Relaxed surfaces of Ag2SnTe2Se (Cmc21)

Miller indices refer to the conventional cell with roughly a = 13.7 Å, b = 7.8 Å, c = 7.4 Å. A slab's termination, or an adsorbate's site, needn't be the most stable one. Unless it was free, the lattice is the bulk crystal's, which may come from another functional.

A (100) slab (12 Ag, 6 Se, 6 Sn and 12 Te atoms), relaxed in r2SCAN+rVV10 with the first 12 atoms held:
36
Lattice="7.2509 0 0 0 7.6434 0 0 0 32.3849" pbc="T T F"
Te 4.5 2.487 13.927
Te 0.874 5.156 13.927
Ag 7.245 2.54 14.097
Ag 3.62 5.104 14.097
Se 0.995 1.233 16.192
Sn 3.672 1.221 16.192
Sn 0.046 6.423 16.192
Se 4.62 6.41 16.192
Ag 7.245 2.54 18.288
Ag 3.62 5.104 18.288
Te 4.5 2.487 18.458
Te 0.874 5.156 18.458
Te 0.867 1.478 7.154
Te 4.492 6.166 7.154
Ag 3.326 0.801 8.099
Ag 6.951 6.843 8.099
Sn 0.109 2.593 9.495
Se 4.684 2.604 9.491
Se 1.059 5.04 9.491
Sn 3.734 5.05 9.495
Ag 3.655 1.284 11.531
Ag 0.03 6.36 11.531
Te 0.918 1.322 11.763
Te 4.543 6.321 11.763
Te 0.918 1.322 20.622
Te 4.543 6.321 20.622
Ag 3.655 1.284 20.854
Ag 0.03 6.36 20.854
Sn 0.109 2.593 22.89
Se 4.684 2.604 22.894
Se 1.059 5.04 22.894
Sn 3.734 5.05 22.89
Ag 3.326 0.801 24.286
Ag 6.951 6.843 24.286
Te 0.867 1.478 25.231
Te 4.492 6.166 25.231

A (100) slab (8 Ag, 4 Se, 4 Sn and 8 Te atoms), relaxed in RPBE:
24
Lattice="7.4672 0 0 0 7.9017 0 0 0 25.9599" pbc="T T F"
Te 0.906 1.513 7.114
Te 4.64 6.388 7.114
Ag 3.499 0.907 7.89
Ag 7.232 6.995 7.89
Sn 0.112 2.704 9.487
Se 4.815 2.685 9.544
Se 1.082 5.216 9.544
Sn 3.845 5.198 9.487
Ag 3.78 1.321 11.751
Te 0.948 1.379 11.804
Te 4.682 6.523 11.804
Ag 0.046 6.581 11.751
Ag 0.046 2.63 14.209
Te 4.682 2.572 14.156
Te 0.948 5.33 14.156
Ag 3.78 5.272 14.209
Se 1.082 1.266 16.416
Se 4.815 6.636 16.416
Sn 3.845 1.247 16.473
Sn 0.112 6.655 16.473
Ag 7.232 3.044 18.07
Ag 3.499 4.857 18.07
Te 4.64 2.437 18.846
Te 0.906 5.464 18.846

A (100) slab with N added as an adsorbate (8 Ag, 1 N, 4 Se, 4 Sn and 8 Te atoms, net moment 1 μB), relaxed in RPBE with the first 16 atoms held:
25
Lattice="7.4672 0 0 0 7.9017 0 0 0 25.9599" pbc="T T F"
Te 0.906 1.513 5.864
Te 4.64 6.388 5.864
Ag 3.499 0.907 6.64
Ag 7.232 6.995 6.64
Sn 0.112 2.704 8.237
Sn 3.845 5.198 8.237
Se 4.815 2.685 8.294
Se 1.082 5.216 8.294
Ag 3.78 1.321 10.501
Ag 0.046 6.581 10.501
Te 0.948 1.379 10.554
Te 4.682 6.523 10.554
Te 4.682 2.572 12.906
Te 0.948 5.33 12.906
Ag 0.046 2.63 12.959
Ag 3.78 5.272 12.959
Se 1.109 1.313 15.062
Se 4.81 6.633 15.138
Sn 3.836 1.239 15.221
Sn 0.153 6.703 15.246
Ag 3.97 4.838 16.903
Ag 7.4 2.764 16.998
N 0.857 6.549 17.176
Te 4.755 2.306 17.647
Te 1.377 4.852 18.084

A (100) slab with N added as an adsorbate (8 Ag, 1 N, 4 Se, 4 Sn and 8 Te atoms), relaxed in RPBE with the first 16 atoms held:
25
Lattice="7.4672 0 0 0 7.9017 0 0 0 25.9599" pbc="T T F"
Te 0.906 1.513 5.864
Te 4.64 6.388 5.864
Ag 3.499 0.907 6.64
Ag 7.232 6.995 6.64
Sn 0.112 2.704 8.237
Sn 3.845 5.198 8.237
Se 4.815 2.685 8.294
Se 1.082 5.216 8.294
Ag 3.78 1.321 10.501
Ag 0.046 6.581 10.501
Te 0.948 1.379 10.554
Te 4.682 6.523 10.554
Te 4.682 2.572 12.906
Te 0.948 5.33 12.906
Ag 0.046 2.63 12.959
Ag 3.78 5.272 12.959
Se 5.4 6.687 14.974
Se 0.891 1.592 15.17
Sn 3.696 1.114 15.283
Sn 0.747 6.796 15.392
N 2.722 7.302 16.019
Ag 3.665 5.459 16.494
Ag 7.12 3.127 16.919
Te 4.448 2.91 17.413
Te 1.194 5.206 17.758

A (100) slab (8 Ag, 4 Se, 4 Sn and 8 Te atoms), relaxed in RPBE with the first 16 atoms held:
24
Lattice="7.4672 0 0 0 7.9017 0 0 0 25.9599" pbc="T T F"
Te 0.906 1.513 5.864
Te 4.64 6.388 5.864
Ag 3.499 0.907 6.64
Ag 7.232 6.995 6.64
Sn 0.112 2.704 8.237
Sn 3.845 5.198 8.237
Se 4.815 2.685 8.294
Se 1.082 5.216 8.294
Ag 3.78 1.321 10.501
Ag 0.046 6.581 10.501
Te 0.948 1.379 10.554
Te 4.682 6.523 10.554
Te 4.682 2.572 12.906
Te 0.948 5.33 12.906
Ag 0.046 2.63 12.959
Ag 3.78 5.272 12.959
Se 1.072 1.298 15.148
Sn 3.772 1.217 15.168
Se 4.787 6.626 15.182
Sn 0.093 6.732 15.16
Ag 3.389 4.807 16.832
Ag 6.54 3.765 17.346
Te 0.88 5.739 17.632
Te 4.306 2.316 17.691
